Relaxed structures from a DFT study of an N vacancy near the interface of Si4O5N2 on Si(001)

They can include metastable forms and reference structures, such as a clean host or a free molecule. Learned potentials proposed many of the starting structures, and made any amorphous part.

A periodic cell (H6N21O54Si154, charge -1), relaxed in r2SCAN:
235
Lattice="11.5491 0 0 0 11.5491 0 -0.5436 -0.5228 28.8671" pbc="T T T"
O 0.385 11.335 0.307
O 3.266 11.331 0.319
Si 9.339 3.846 0.546
O 6.6 8.35 0.528
Si 10.291 11.393 0.49
Si 2.187 3.65 0.688
Si 4.9 11.28 0.669
Si 4.918 7.929 0.77
Si 5.164 3.41 0.864
O 5.257 6.317 0.855
Si 9.499 7.393 0.9
Si 2.433 7.612 1.053
Si 1.824 11.34 1.145
Si 9.573 1.778 1.789
Si 9.529 9.517 1.925
Si 5.451 1.528 2.095
Si 5.471 5.326 2.135
Si 1.806 5.595 2.057
Si 1.833 1.846 2.214
Si 9.421 5.513 2.209
Si 5.328 9.587 2.297
Si 1.752 9.391 2.38
Si 7.566 1.691 3.229
Si 7.493 9.528 3.286
Si 11.351 1.851 3.404
Si 7.438 5.569 3.444
Si 11.415 5.551 3.443
Si 11.283 9.457 3.513
Si 3.681 1.704 3.629
Si 3.623 5.552 3.567
Si 3.58 9.523 3.785
Si 7.503 3.6 4.736
Si 7.493 7.574 4.715
Si 7.537 11.389 4.731
Si 11.331 7.496 4.816
Si 11.332 11.44 4.78
Si 3.685 3.655 4.934
Si 11.364 3.687 4.863
Si 3.652 7.491 4.928
Si 3.61 11.424 5.056
Si 9.394 7.516 6.149
Si 5.64 3.644 6.215
Si 1.727 3.658 6.247
Si 9.406 3.667 6.172
Si 1.692 7.516 6.219
Si 5.625 7.528 6.189
Si 5.644 11.397 6.194
Si 9.422 11.415 6.152
Si 1.637 11.427 6.255
Si 9.402 5.604 7.542
Si 1.686 9.468 7.543
Si 5.607 9.462 7.544
Si 9.428 9.469 7.504
Si 5.62 1.732 7.582
Si 1.698 1.761 7.623
Si 9.425 1.752 7.561
Si 1.716 5.602 7.591
Si 5.635 5.599 7.554
Si 3.669 1.729 8.911
Si 7.52 1.734 8.945
Si 3.682 5.61 8.914
Si 11.331 5.604 8.937
Si 3.637 9.479 8.864
Si 7.525 9.473 8.906
Si 11.336 9.475 8.908
Si 11.335 1.751 8.959
Si 7.519 5.607 8.952
Si 3.65 7.578 10.247
Si -0.189 -0.18 10.321
Si 3.651 -0.187 10.28
Si 7.514 -0.181 10.322
Si 3.674 3.652 10.255
Si 7.51 3.658 10.276
Si 11.352 3.667 10.299
Si -0.189 7.57 10.27
Si 7.522 7.565 10.276
Si 1.759 3.634 11.631
Si 9.42 3.623 11.625
Si 5.586 3.666 11.626
Si 1.738 7.542 11.649
Si 5.573 7.644 11.604
Si 9.451 7.589 11.63
Si 1.757 -0.188 11.686
Si 5.555 -0.178 11.661
Si 9.443 -0.173 11.689
Si 9.47 5.597 12.843
Si 5.531 5.679 12.84
Si 5.557 1.74 13.015
Si 1.749 5.567 12.955
Si 1.742 1.736 13.062
Si 9.434 1.741 13.063
Si 1.8 9.444 13.077
Si 5.609 9.506 13.108
Si 9.441 9.476 13.079
Si 7.506 5.761 14.043
Si -0.219 5.42 14.245
Si 3.691 5.655 14.301
Si -0.188 1.69 14.444
Si 7.471 1.708 14.385
Si 3.674 1.792 14.438
Si -0.154 9.402 14.398
Si 3.71 9.441 14.526
Si 7.548 9.611 14.516
Si 7.322 3.844 15.286
Si -0.125 7.345 15.524
Si 7.523 7.536 15.591
Si 3.616 3.792 15.742
Si -0.179 -0.257 15.813
Si 3.745 -0.12 15.82
Si -0.264 3.598 15.835
Si 3.737 7.453 15.868
Si 7.622 -0.03 16.061
Si 9.066 3.848 16.742
Si 5.623 4.431 16.806
Si 9.484 7.075 16.769
Si 1.689 6.86 16.919
Si 1.757 0.161 17.023
H 1.734 1.659 17.026
Si 5.781 6.784 16.956
Si 1.709 4.351 17.06
Si 5.588 -0.06 17.324
N 9.276 5.42 17.401
Si 9.686 -0.054 17.477
O 8.307 2.748 17.777
O 1.388 7.836 18.215
O 5.378 10.094 18.229
N 5.657 1.327 18.438
O 6.044 3.937 18.353
N 9.773 7.623 18.41
O 10.254 1.11 18.524
O 2.007 3.678 18.537
O 6.282 6.966 18.514
O 9.47 10.224 18.466
Si 6.908 2.583 18.61
Si 9.697 5.992 18.936
Si 1.862 -0.069 19.356
O 11.139 5.421 19.419
Si 9.391 8.922 19.425
N 3.575 -0.123 19.633
O 3.431 8.649 19.575
Si 4.447 9.921 19.576
Si 1.819 8.36 19.676
Si 4.553 1.304 19.809
N 1.06 1.47 19.947
Si 7.14 7.044 19.895
Si 10.881 1.313 20.028
Si 1.941 3.02 20.024
N 7.807 8.646 20.026
N 1.193 9.974 20.029
O 7.423 2.297 20.108
N 8.486 5.902 20.115
N 3.5 2.513 20.578
O 1.371 7.079 20.658
O 7.571 -0.322 20.819
Si 0.447 5.68 20.78
O 10.388 9.016 20.756
O 5.43 9.684 20.838
O 10.606 -0.02 20.89
O 10.166 2.494 20.887
O 1.337 4.286 20.941
H 6.147 6.812 20.943
Si 7.038 9.722 21.098
Si 7.069 1.169 21.242
Si -0.086 10.189 21.164
N 5.388 1.15 21.355
Si 9.026 5.641 21.725
N 10.761 5.878 21.981
H 2.926 0.528 22.11
Si 3.906 1.615 22.096
O 8.639 4.152 22.218
Si 9.275 2.673 22.259
O 8.026 1.642 22.454
O 8.122 6.696 22.545
O 7.372 9.262 22.627
O 0.601 10.41 22.624
O 5.703 7.457 23.413
Si 7.297 7.806 23.361
O 10.189 2.474 23.561
H 1.698 5.662 23.634
O 3.998 2.062 23.66
Si 10.981 6.257 23.654
O 10.727 7.869 23.863
Si 1.034 10.917 24.134
N 0.909 5.636 24.272
O 2.511 0.011 24.384
O 9.715 5.6 24.434
O 3.281 8.013 24.369
O 0.026 0.537 24.58
H 7.438 4.298 24.613
Si 4.783 7.499 24.747
Si 10.497 1.673 24.928
Si 3.598 1.092 24.953
N 7.903 7.757 24.962
N 0.883 9.478 25.042
Si 10.872 8.805 25.193
N 7.345 4.942 25.386
O 4.763 5.993 25.377
O 9.788 9.991 25.358
O 4.908 0.295 25.478
Si 8.569 6.158 25.492
Si 2.215 8.534 25.522
O 9.191 0.968 25.583
N 5.433 8.587 25.916
O -0.476 2.731 25.981
Si 1.346 5.64 25.955
N 7.269 10.578 26.05
O 3.069 2.049 26.146
Si 7.119 8.844 26.068
Si 5.88 5.166 26.244
Si 8.901 11.056 26.226
O 1.827 7.156 26.282
O 2.491 4.569 26.385
O 10.802 7.886 26.51
O 3.004 9.564 26.467
Si 5.922 -0.076 26.715
N 5.145 3.732 26.844
N -0.061 5.261 26.856
Si 3.425 3.4 27.023
Si 10.272 6.473 27.128
Si 4.391 9.142 27.174
Si -0.396 3.643 27.305
O 6.46 1.307 27.376
O 6.455 6.1 27.441
O 7.743 8.385 27.493
O 9.259 11.041 27.808
N 5.089 10.53 27.932
Si 6.064 2.771 27.994
O 3.962 7.927 28.123
O 9.815 3.653 28.187
O 0.686 2.932 28.252
Si 7.142 7.182 28.438
O 7.415 3.447 28.549
H 1.167 7.241 28.638
N 3.177 3.13 28.739
O 10.219 6.663 28.729

A periodic cell (H6N21O54Si154, charge -1), relaxed in r2SCAN:
235
Lattice="11.5491 0 0 0 11.5491 0 -0.5436 -0.5228 28.8671" pbc="T T T"
O 11.022 7.264 0.182
O 0.414 11.312 0.262
O 3.307 11.287 0.306
Si 9.312 3.882 0.542
Si 10.319 11.406 0.487
Si 2.152 3.525 0.64
O 5.181 5.999 0.571
Si 4.643 7.519 0.644
Si 4.948 11.245 0.628
Si 5.147 3.288 0.815
Si 9.508 7.401 0.829
Si 1.851 11.313 1.108
Si 2.491 7.467 1.403
O 5.765 8.113 1.671
Si 9.602 1.802 1.767
Si 9.54 9.529 1.883
Si 5.447 5.222 2.035
Si 5.482 1.462 2.111
Si 1.749 5.415 2.065
Si 1.86 1.792 2.22
Si 9.345 5.55 2.189
Si 5.577 9.646 2.255
Si 1.817 9.406 2.403
Si 7.599 1.74 3.218
Si 11.37 1.848 3.392
Si 7.371 5.61 3.401
Si 11.355 5.551 3.423
Si 7.642 9.651 3.375
Si 3.619 5.604 3.474
Si 11.313 9.432 3.478
Si 3.714 1.721 3.627
Si 3.717 9.535 3.715
Si 7.506 3.652 4.718
Si 7.495 7.611 4.699
Si 7.615 -0.053 4.788
Si 11.376 3.691 4.845
Si 11.353 7.494 4.806
Si 11.37 11.428 4.754
Si 3.739 3.697 4.9
Si 3.69 7.508 4.883
Si 3.684 11.435 5.03
Si 9.406 7.525 6.133
Si 9.496 -0.108 6.181
Si 1.766 3.683 6.206
Si 5.664 3.658 6.218
Si 9.42 3.687 6.157
Si 1.731 7.533 6.192
Si 5.639 7.553 6.188
Si 1.692 11.418 6.218
Si 5.692 11.429 6.21
Si 5.659 5.617 7.546
Si 9.426 5.62 7.533
Si 1.713 9.474 7.529
Si 5.636 9.484 7.542
Si 9.45 9.477 7.501
Si 1.741 1.774 7.575
Si 5.659 1.76 7.593
Si 9.466 1.785 7.57
Si 1.748 5.619 7.563
Si 3.693 1.748 8.9
Si -0.162 1.775 8.943
Si 3.704 5.63 8.902
Si 7.541 5.623 8.947
Si 11.363 5.623 8.918
Si 3.66 9.496 8.859
Si 7.548 9.49 8.91
Si 11.362 9.489 8.898
Si 7.555 1.748 8.955
Si 3.694 3.673 10.249
Si 3.67 7.594 10.246
Si -0.167 -0.16 10.311
Si 3.669 -0.167 10.276
Si 7.539 -0.166 10.333
Si -0.163 3.689 10.29
Si 7.533 3.678 10.28
Si -0.165 7.585 10.264
Si 7.541 7.58 10.279
Si 9.449 3.642 11.619
Si 1.782 3.656 11.631
Si 5.602 3.684 11.627
Si 1.756 7.561 11.648
Si 9.473 7.606 11.627
Si 5.59 7.659 11.608
Si 1.773 -0.171 11.683
Si 5.571 -0.16 11.664
Si 9.469 -0.157 11.691
Si 9.492 5.614 12.845
Si 5.542 5.695 12.851
Si 5.566 1.759 13.02
Si 1.762 5.588 12.959
Si 1.753 1.756 13.058
Si 9.449 1.76 13.062
Si 1.809 9.462 13.078
Si 5.621 9.523 13.113
Si 9.461 9.492 13.081
Si 7.524 5.774 14.046
Si -0.204 5.442 14.258
Si 3.695 5.676 14.315
Si -0.176 1.713 14.446
Si 7.483 1.725 14.389
Si 3.675 1.815 14.444
Si -0.142 9.419 14.408
Si 3.716 9.461 14.532
Si 7.563 9.621 14.521
Si 7.331 3.86 15.295
Si -0.117 7.366 15.543
Si 7.535 7.545 15.601
Si -0.183 -0.233 15.815
Si 3.731 -0.099 15.827
Si -0.26 3.615 15.846
Si 3.607 3.811 15.757
Si 3.73 7.477 15.884
Si 7.62 -0.018 16.067
Si 9.067 3.858 16.76
Si 5.62 4.447 16.802
Si 9.493 7.081 16.788
Si 1.743 0.171 17.044
Si 5.777 6.798 16.95
Si 1.684 6.883 16.954
H 1.729 1.669 17.077
Si 1.7 4.378 17.082
Si 5.574 -0.044 17.323
N 9.292 5.425 17.43
Si 9.68 -0.037 17.479
O 8.298 2.764 17.798
O 5.342 10.109 18.227
O 1.361 7.838 18.267
N 5.645 1.341 18.449
O 6.03 3.955 18.355
N 9.776 7.63 18.434
O 10.234 1.128 18.536
O 6.264 6.971 18.518
O 9.49 10.236 18.471
Si 6.892 2.604 18.619
O 1.969 3.72 18.576
Si 9.692 6.004 18.966
Si 1.829 -0.055 19.384
Si 9.385 8.939 19.43
O 11.113 5.437 19.505
N 3.546 -0.102 19.639
O 3.393 8.669 19.605
Si 4.41 9.939 19.572
Si 1.783 8.372 19.727
Si 4.531 1.32 19.808
Si 7.125 7.065 19.889
Si 10.85 1.336 20.041
N 1.03 1.491 19.973
N 7.789 8.669 20.002
O 7.389 2.338 20.129
Si 1.91 3.042 20.051
N 8.465 5.918 20.134
N 1.167 9.994 20.097
N 3.475 2.526 20.588
O 1.324 7.102 20.724
O 7.547 -0.29 20.785
O 10.349 9.037 20.789
O 5.405 9.707 20.825
O 10.569 0.007 20.909
O 10.132 2.519 20.901
Si 0.419 5.694 20.867
O 1.308 4.29 21.008
H 6.141 6.85 20.951
Si 7.012 9.753 21.057
Si 7.042 1.19 21.243
Si -0.134 10.216 21.208
N 5.361 1.159 21.362
Si 8.989 5.64 21.741
H 2.894 0.526 22.103
Si 3.873 1.615 22.089
N 10.708 5.848 22.074
Si 9.245 2.679 22.276
O 8.597 4.158 22.262
O 8.003 1.64 22.464
O 8.113 6.702 22.58
O 7.336 9.292 22.587
O 0.48 10.446 22.706
Si 7.259 7.846 23.319
O 5.675 7.447 23.37
O 10.185 2.471 23.565
O 3.941 2.052 23.659
H 1.075 4.604 23.709
Si 10.917 6.181 23.765
O 10.832 7.789 24.02
Si 0.975 10.947 24.197
N 0.83 5.419 24.257
O 3.263 8.133 24.29
O 2.506 -0.063 24.369
H 7.163 4.468 24.355
O 0.086 0.647 24.705
O 9.665 5.635 24.662
Si 4.734 7.539 24.682
Si 3.579 1.036 24.921
N 7.873 7.844 24.905
Si 10.498 1.762 24.983
N 0.853 9.516 25.133
N 7.145 5.007 25.21
Si 10.866 8.785 25.311
O 4.91 0.261 25.414
O 4.617 6.058 25.374
O 9.795 9.994 25.375
Si 8.365 6.204 25.479
Si 2.204 8.546 25.47
O 9.227 1 25.64
N 5.396 8.641 25.825
Si 1.402 5.521 25.867
O 10.975 2.948 25.968
Si 7.075 8.894 26.02
N 7.28 10.608 26.018
O 3.034 1.931 26.149
O 1.774 7.092 26.061
Si 5.743 5.162 26.177
Si 8.911 11.07 26.233
O 2.539 4.451 26.261
O 2.96 9.397 26.6
Si 5.919 -0.072 26.662
O 10.663 7.896 26.653
N 5.102 3.682 26.782
Si 3.412 3.29 26.991
N 0.163 5.351 27.052
Si 4.439 9.098 27.164
O 6.457 1.306 27.314
Si -0.401 3.757 27.365
O 6.311 6.029 27.446
O 7.543 8.384 27.496
Si 7.769 6.753 27.689
Si -0.152 6.908 27.745
O 9.249 11.02 27.816
Si 6.057 2.763 27.941
N 5.098 10.524 27.878
O 0.626 2.844 28.213
H 1.031 7.616 28.244
O 4.267 7.854 28.16
O 9.83 3.826 28.263
O 7.426 3.43 28.471
N 3.145 3.012 28.697

A periodic cell (H6N21O54Si154, charge +1), relaxed in r2SCAN:
235
Lattice="11.5491 0 0 0 11.5491 0 -0.5436 -0.5228 28.8671" pbc="T T T"
O 10.969 7.298 0.145
O 0.411 11.341 0.285
O 3.315 11.324 0.324
Si 10.317 11.4 0.491
Si 9.289 3.823 0.577
O 5.224 6.016 0.563
Si 4.609 7.512 0.648
Si 2.175 3.574 0.679
Si 4.951 11.245 0.653
Si 5.153 3.267 0.832
Si 9.521 7.434 1.002
Si 2.302 7.577 1.01
Si 1.855 11.347 1.121
Si 9.579 1.771 1.805
O 5.567 8.06 1.843
Si 5.498 5.223 2.022
Si 1.809 5.532 2.041
Si 9.567 9.568 1.954
Si 5.486 1.451 2.147
Si 1.846 1.821 2.237
Si 9.406 5.503 2.226
Si 5.542 9.648 2.3
Si 1.835 9.414 2.373
Si 7.595 1.717 3.259
Si 11.363 1.849 3.415
Si 7.411 5.591 3.411
Si 11.419 5.553 3.44
Si 7.631 9.641 3.387
Si 3.677 5.558 3.501
Si 11.354 9.445 3.509
Si 3.699 1.715 3.643
Si 3.695 9.559 3.746
Si 7.511 3.641 4.735
Si 7.509 7.598 4.7
Si 7.593 -0.074 4.813
Si 11.362 7.494 4.817
Si 11.372 11.437 4.784
Si 3.713 3.684 4.915
Si 11.389 3.693 4.864
Si 3.709 7.505 4.876
Si 3.648 11.438 5.06
Si 9.413 7.525 6.137
Si 1.758 3.677 6.238
Si 5.655 3.664 6.216
Si 9.424 3.693 6.166
Si 1.744 7.526 6.188
Si 5.651 7.549 6.183
Si 5.668 11.419 6.221
Si 9.484 11.436 6.192
Si 1.673 11.428 6.259
Si 9.424 5.623 7.541
Si 1.714 9.466 7.538
Si 9.447 9.472 7.51
Si 1.731 1.776 7.616
Si 5.634 1.759 7.594
Si 9.461 1.785 7.572
Si 1.75 5.622 7.58
Si 5.657 5.62 7.55
Si 5.625 9.475 7.552
Si 3.688 1.747 8.923
Si 7.543 1.754 8.945
Si 3.705 5.629 8.914
Si 7.538 5.626 8.95
Si 11.358 5.627 8.926
Si 3.655 9.49 8.871
Si 7.543 9.484 8.912
Si 11.36 9.479 8.904
Si 11.369 1.776 8.961
Si -0.173 -0.167 10.313
Si 3.663 -0.174 10.286
Si 7.527 -0.165 10.322
Si -0.174 3.694 10.296
Si 3.691 3.675 10.259
Si 7.524 3.678 10.276
Si -0.173 7.582 10.274
Si 3.665 7.591 10.255
Si 7.534 7.577 10.282
Si 9.436 3.645 11.619
Si 1.776 3.659 11.629
Si 5.602 3.684 11.632
Si 9.464 7.602 11.631
Si 5.586 7.655 11.613
Si 1.764 -0.175 11.688
Si 5.568 -0.166 11.665
Si 9.457 -0.159 11.685
Si 1.75 7.557 11.653
Si 9.475 5.613 12.849
Si 5.539 5.693 12.855
Si 5.564 1.755 13.017
Si 1.755 5.584 12.96
Si 1.747 1.759 13.051
Si 9.442 1.76 13.054
Si 1.802 9.457 13.081
Si 5.617 9.518 13.116
Si 9.447 9.489 13.079
Si 7.513 5.776 14.059
Si -0.215 5.432 14.248
Si 3.69 5.671 14.311
Si -0.182 1.719 14.432
Si 7.481 1.723 14.382
Si 3.671 1.813 14.431
Si -0.155 9.414 14.401
Si 3.712 9.458 14.529
Si 7.556 9.617 14.524
Si 7.324 3.854 15.294
Si -0.13 7.354 15.529
Si 7.518 7.547 15.618
Si 3.601 3.804 15.747
Si -0.178 -0.226 15.791
Si 3.733 -0.097 15.813
Si -0.273 3.612 15.843
Si 3.723 7.473 15.876
Si 7.623 -0.016 16.059
Si 9.053 3.845 16.766
Si 5.609 4.442 16.797
Si 9.484 7.062 16.776
Si 1.677 6.867 16.93
Si 1.744 0.172 17.023
Si 5.756 6.792 16.964
H 1.731 1.67 17.064
Si 1.696 4.363 17.07
Si 5.578 -0.039 17.304
Si 9.697 -0.028 17.455
N 9.248 5.415 17.451
O 8.291 2.75 17.806
O 1.357 7.82 18.244
O 5.345 10.102 18.193
O 6.019 3.954 18.35
N 9.797 7.616 18.418
O 9.555 10.228 18.432
O 10.236 1.117 18.541
N 5.651 1.331 18.452
Si 6.881 2.606 18.619
O 1.971 3.711 18.567
O 6.217 6.943 18.558
Si 9.692 6.007 18.963
Si 1.831 -0.068 19.356
Si 9.428 8.942 19.388
O 11.098 5.403 19.493
Si 4.407 9.931 19.529
N 3.546 -0.116 19.619
O 3.406 8.65 19.573
Si 1.796 8.36 19.692
Si 4.529 1.303 19.802
Si 7.134 7.115 19.869
N 7.808 8.707 19.915
Si 10.867 1.302 20.037
N 1.041 1.473 19.96
Si 1.918 3.023 20.036
O 7.36 2.38 20.145
N 1.177 9.974 20.063
N 8.476 5.988 20.183
N 3.476 2.506 20.586
O 7.563 -0.258 20.736
O 1.339 7.084 20.694
Si 0.445 5.68 20.82
O 10.359 9.013 20.769
O 5.418 9.705 20.778
O 10.608 -0.018 20.933
O 10.139 2.481 20.898
Si 7.023 9.79 20.949
O 1.319 4.28 20.994
H 6.229 6.957 21.019
Si 7.025 1.206 21.231
Si -0.104 10.175 21.194
N 5.353 1.126 21.363
Si 9.032 5.587 21.726
N 10.737 5.851 22.047
H 2.883 0.493 22.101
Si 3.861 1.585 22.084
O 8.635 4.122 22.248
Si 9.259 2.624 22.267
O 7.989 1.625 22.464
O 7.367 9.261 22.476
O 0.54 10.325 22.689
O 8.041 6.506 22.813
Si 7.093 7.898 23.238
O 5.525 7.529 23.319
O 10.165 2.438 23.578
O 3.929 2.028 23.654
H 1.404 4.894 23.723
Si 10.996 6.186 23.718
O 10.753 7.778 23.975
Si 0.994 10.859 24.18
N 0.875 5.503 24.333
O 2.493 -0.084 24.411
O 3.171 8.06 24.415
O 0.023 0.516 24.615
H 7.272 3.982 24.6
O 9.707 5.556 24.553
Si 8.202 6.099 24.595
Si 4.671 7.537 24.72
N 7.73 7.75 24.827
Si 3.56 1.04 24.934
Si 10.482 1.643 24.948
N 7.108 4.89 25.016
N 0.83 9.463 25.169
Si 10.838 8.743 25.294
O 4.888 0.265 25.445
O 4.682 6.042 25.376
O 9.727 9.909 25.368
O 9.184 0.922 25.598
Si 2.144 8.494 25.623
N 5.372 8.63 25.841
O 11.032 2.735 25.986
Si 1.284 5.561 26.015
Si 7.053 8.831 26.028
N 7.252 10.547 26.026
O 3.026 1.99 26.13
Si 5.8 5.12 26.136
Si 8.885 11.011 26.236
O 1.73 7.087 26.306
O 2.442 4.508 26.435
O 10.684 7.822 26.601
Si 5.915 -0.082 26.671
O 2.944 9.37 26.707
N 5.112 3.694 26.794
Si 3.395 3.321 27.021
N -0.117 5.236 26.969
Si 4.448 9.099 27.206
O 6.483 1.303 27.297
Si -0.446 3.595 27.346
O 6.545 5.972 27.306
Si 10.277 6.46 27.405
O 7.661 8.311 27.434
Si 7.88 6.727 27.837
O 9.245 10.985 27.815
N 5.112 10.527 27.904
Si 6.047 2.739 27.959
O 9.764 3.608 28.215
O 4.434 7.84 28.198
O 0.64 2.859 28.267
H 1.22 7.286 28.531
O 7.373 3.437 28.555
N 3.158 3.007 28.723

A periodic cell (H6N21O54Si154, charge +1), relaxed in r2SCAN:
235
Lattice="11.5491 0 0 0 11.5491 0 -0.5436 -0.5228 28.8671" pbc="T T T"
O 10.592 7.209 0.044
O 0.395 11.373 0.298
O 3.308 11.377 0.261
Si 10.302 11.439 0.517
Si 2.243 3.572 0.632
Si 9.284 3.825 0.579
O 5.371 6.049 0.619
Si 4.937 11.255 0.608
Si 4.695 7.512 0.697
Si 5.222 3.281 0.78
Si 2.338 7.627 0.906
Si 9.241 7.46 0.97
Si 1.861 11.392 1.092
Si 9.564 1.793 1.833
Si 9.529 9.583 1.94
Si 1.837 5.561 1.965
O 5.449 8.062 2.013
Si 5.494 1.458 2.116
Si 5.536 5.186 2.075
Si 1.867 1.854 2.225
Si 9.335 5.527 2.208
Si 1.852 9.441 2.324
Si 5.49 9.7 2.341
Si 7.586 1.718 3.271
Si 11.374 1.877 3.402
Si 11.409 5.605 3.364
Si 7.609 9.664 3.393
Si 3.669 5.573 3.484
Si 7.408 5.58 3.479
Si 11.354 9.442 3.463
Si 3.712 1.732 3.628
Si 3.653 9.597 3.774
Si 7.495 7.617 4.715
Si 11.372 11.446 4.75
Si 7.577 -0.063 4.83
Si 7.504 3.626 4.771
Si 11.386 3.741 4.821
Si 11.364 7.51 4.795
Si 3.707 3.7 4.905
Si 3.703 7.521 4.872
Si 3.631 -0.071 5.074
Si 9.416 7.543 6.13
Si 9.49 -0.105 6.179
Si 1.745 3.703 6.22
Si 5.639 3.677 6.229
Si 9.437 3.707 6.163
Si 1.738 7.538 6.182
Si 5.639 7.564 6.193
Si 5.654 11.43 6.234
Si 1.652 -0.102 6.257
Si 9.424 5.638 7.538
Si 1.711 9.481 7.533
Si 9.452 9.485 7.508
Si 1.714 1.8 7.606
Si 5.622 1.772 7.605
Si 9.471 1.795 7.566
Si 1.747 5.636 7.578
Si 5.65 5.633 7.561
Si 5.617 9.486 7.563
Si 3.671 1.76 8.923
Si 7.545 1.767 8.94
Si 3.698 5.64 8.922
Si 11.357 5.638 8.929
Si 3.647 9.501 8.877
Si 7.544 9.495 8.913
Si 11.362 9.49 8.906
Si 11.367 1.788 8.967
Si 7.539 5.637 8.953
Si -0.169 -0.156 10.316
Si 3.658 -0.162 10.289
Si 7.53 -0.152 10.323
Si -0.175 3.704 10.301
Si 3.684 3.683 10.267
Si 7.527 3.687 10.281
Si -0.171 7.593 10.277
Si 3.661 7.602 10.263
Si 7.537 7.589 10.287
Si 1.771 3.664 11.642
Si 5.6 3.688 11.636
Si 9.44 3.651 11.629
Si 9.468 7.612 11.638
Si 5.586 7.664 11.618
Si 1.765 -0.167 11.695
Si 5.568 -0.154 11.666
Si 9.461 -0.15 11.689
Si 1.748 7.566 11.664
Si 9.486 5.62 12.854
Si 5.538 5.699 12.859
Si 5.565 1.761 13.028
Si 1.754 5.592 12.97
Si 1.749 1.76 13.065
Si 9.447 1.764 13.066
Si 1.804 9.469 13.09
Si 5.618 9.528 13.12
Si 9.454 9.5 13.085
Si 7.52 5.776 14.053
Si -0.209 5.444 14.266
Si 3.689 5.675 14.32
Si -0.177 1.713 14.45
Si 7.484 1.721 14.395
Si 3.672 1.815 14.45
Si -0.149 9.427 14.415
Si 3.713 9.465 14.537
Si 7.561 9.625 14.526
Si 7.332 3.857 15.294
Si -0.115 7.371 15.546
Si 7.537 7.548 15.604
Si -0.18 -0.227 15.826
Si 3.732 -0.097 15.834
Si -0.258 3.612 15.849
Si 3.605 3.809 15.763
Si 3.724 7.478 15.882
Si 7.624 -0.02 16.078
Si 9.07 3.848 16.758
Si 5.622 4.445 16.802
Si 9.499 7.078 16.79
Si 5.77 6.799 16.939
Si 1.684 6.88 16.962
Si 1.747 0.164 17.057
H 1.736 1.663 17.09
Si 1.7 4.372 17.095
Si 5.578 -0.045 17.327
N 9.305 5.417 17.418
Si 9.689 -0.047 17.501
O 8.307 2.754 17.799
O 5.346 10.104 18.223
O 1.371 7.824 18.28
O 6.04 3.956 18.351
N 9.794 7.612 18.437
N 5.654 1.339 18.453
O 6.253 6.979 18.504
O 9.512 10.212 18.473
O 10.236 1.092 18.585
Si 6.9 2.604 18.622
O 1.966 3.717 18.589
Si 9.701 5.986 18.958
Si 1.84 -0.069 19.398
Si 9.408 8.919 19.435
O 11.108 5.419 19.525
N 3.557 -0.112 19.644
O 3.409 8.654 19.613
Si 4.42 9.929 19.571
Si 1.799 8.355 19.74
Si 4.538 1.314 19.809
Si 7.12 7.059 19.867
N 1.047 1.476 19.987
N 7.806 8.654 19.994
Si 10.873 1.301 20.079
O 7.393 2.35 20.138
Si 1.913 3.036 20.065
N 8.448 5.891 20.105
N 1.187 9.977 20.117
N 3.483 2.522 20.595
O 1.326 7.09 20.74
O 7.566 -0.286 20.758
O 10.362 9.02 20.801
O 5.426 9.702 20.82
O 10.145 2.494 20.918
Si 0.417 5.686 20.888
H 6.137 6.848 20.93
O 10.633 -0.007 21
O 1.298 4.276 21.027
Si 7.033 9.758 21.028
Si 7.05 1.186 21.236
Si -0.099 10.17 21.246
N 5.371 1.146 21.363
Si 8.976 5.609 21.698
H 2.891 0.531 22.119
Si 3.885 1.609 22.087
N 10.672 5.864 22.076
Si 9.258 2.646 22.284
O 8.616 4.134 22.277
O 8.008 1.62 22.471
O 8.062 6.651 22.547
O 7.378 9.301 22.563
O 0.532 10.29 22.763
O 5.665 7.502 23.323
Si 7.26 7.851 23.26
O 10.205 2.438 23.578
O 3.98 2.029 23.667
Si 10.727 6.133 23.802
H 0.73 4.409 23.862
H 7.193 4.39 24.13
O 10.871 7.731 24.169
Si 1.058 10.848 24.222
O 2.573 -0.12 24.397
N 0.587 5.281 24.359
O 3.297 8.118 24.41
O 0.12 0.543 24.667
Si 4.778 7.505 24.664
N 7.918 7.76 24.837
Si 3.636 1.002 24.913
Si 10.536 1.654 24.951
N 7.27 4.923 24.988
Si 8.584 6.08 25.042
O 4.721 5.992 25.287
N 0.985 9.475 25.272
O 4.966 0.208 25.396
Si 10.99 8.742 25.436
O 9.878 9.911 25.503
O 9.251 0.914 25.6
Si 2.257 8.399 25.633
N 5.484 8.574 25.822
Si 1.273 5.422 25.929
O 11.018 2.786 25.994
Si 5.881 5.07 26
Si 7.179 8.815 25.955
N 7.336 10.535 25.998
O 1.745 6.947 26.082
O 3.108 1.887 26.16
O 2.476 4.394 26.285
Si 8.954 11.02 26.259
Si 5.983 -0.114 26.628
O 9.075 6.03 26.604
N 5.168 3.651 26.698
O 10.902 7.894 26.807
Si 3.458 3.28 26.95
O 3.078 8.909 26.956
N 0.044 5.206 27.121
Si 4.652 9.005 27.222
O 6.518 1.265 27.282
O 6.475 5.918 27.253
Si -0.381 3.564 27.4
Si 10.433 6.449 27.371
O 7.564 8.344 27.481
O 9.212 -0.505 27.858
Si 6.109 2.734 27.877
N 5.15 10.501 27.876
O 0.736 2.75 28.22
Si 6.873 7.091 28.246
O 7.453 3.42 28.442
O 9.899 3.568 28.357
H 1.203 7.314 28.443
O 5.095 7.782 28.355
N 3.231 3.058 28.682
